Relaxed crystal structures

LiCa2C3H (P4/mbm), relaxed in PBE:
{"group": "P4/mbm", "cell": {"a": 6.816, "c": 3.762}, "sites": [["Ca", "4g", 0.3178, 0.8178, 0], ["Li", "2b", 0, 0, 0.5], ["H", "2a", 0, 0, 0], ["C", "2c", 0, 0.5, 0.5], ["C", "4h", 0.138, 0.638, 0.5]]}

CaZnPH (P4/nmm), relaxed in PBE:
{"group": "P4/nmm", "origin": 2, "cell": {"a": 3.914, "c": 8.382}, "sites": [["Ca", "2c", 0.25, 0.25, 0.1474], ["Zn", "2b", 0.75, 0.25, 0.5], ["P", "2c", 0.25, 0.25, 0.6819], ["H", "2a", 0.75, 0.25, 0]]}

CaMgPH (P4/nmm), relaxed in PBE:
{"group": "P4/nmm", "origin": 2, "cell": {"a": 4.094, "c": 8.387}, "sites": [["Ca", "2c", 0.25, 0.25, 0.1352], ["Mg", "2b", 0.75, 0.25, 0.5], ["P", "2c", 0.25, 0.25, 0.6871], ["H", "2a", 0.75, 0.25, 0]]}

Ca3Zn2P2H4 (I4/mmm), relaxed in PBE:
{"group": "I4/mmm", "cell": {"a": 3.893, "c": 22.262}, "sites": [["Ca", "2a", 0, 0, 0], ["Ca", "4e", 0, 0, 0.3825], ["Zn", "4d", 0, 0.5, 0.25], ["P", "4e", 0, 0, 0.1812], ["H", "8g", 0, 0.5, 0.0598]]}

Ca2PH (Fd-3m), relaxed in PBE:
{"group": "Fd-3m", "origin": 2, "cell": {"a": 11.425}, "sites": [["Ca", "32e", 0.2567, 0.2567, 0.2567], ["P", "16d", 0.5, 0.5, 0.5], ["H", "16c", 0, 0, 0]]}

Ca2PH (R-3m), relaxed in PBE:
{"group": "R-3m", "cell": {"a": 4.143, "c": 17.904}, "sites": [["Ca", "6c", 0, 0, 0.2523], ["P", "3a", 0, 0, 0], ["H", "3b", 0, 0, 0.5]]}

SrCaNH (F-43m), relaxed in PBE:
{"group": "F-43m", "cell": {"a": 10.483}, "sites": [["Ca", "16e", 0.3899, 0.3899, 0.3899], ["Sr", "16e", 0.8667, 0.8667, 0.8667], ["N", "16e", 0.6214, 0.6214, 0.6214], ["H", "16e", 0.1302, 0.1302, 0.1302]]}

Ca2RuH6 (Fm-3m), relaxed in PBE:
{"group": "Fm-3m", "cell": {"a": 7.217}, "sites": [["Ca", "8c", 0.25, 0.25, 0.25], ["Ru", "4a", 0, 0, 0], ["H", "24e", 0.2373, 0, 0]]}

SrCaFeH6 (F-43m), relaxed in PBE:
{"group": "F-43m", "cell": {"a": 7.245}, "sites": [["Ca", "4c", 0.25, 0.25, 0.25], ["Sr", "4d", 0.75, 0.75, 0.75], ["Fe", "4a", 0, 0, 0], ["H", "24f", 0.2221, 0, 0]]}
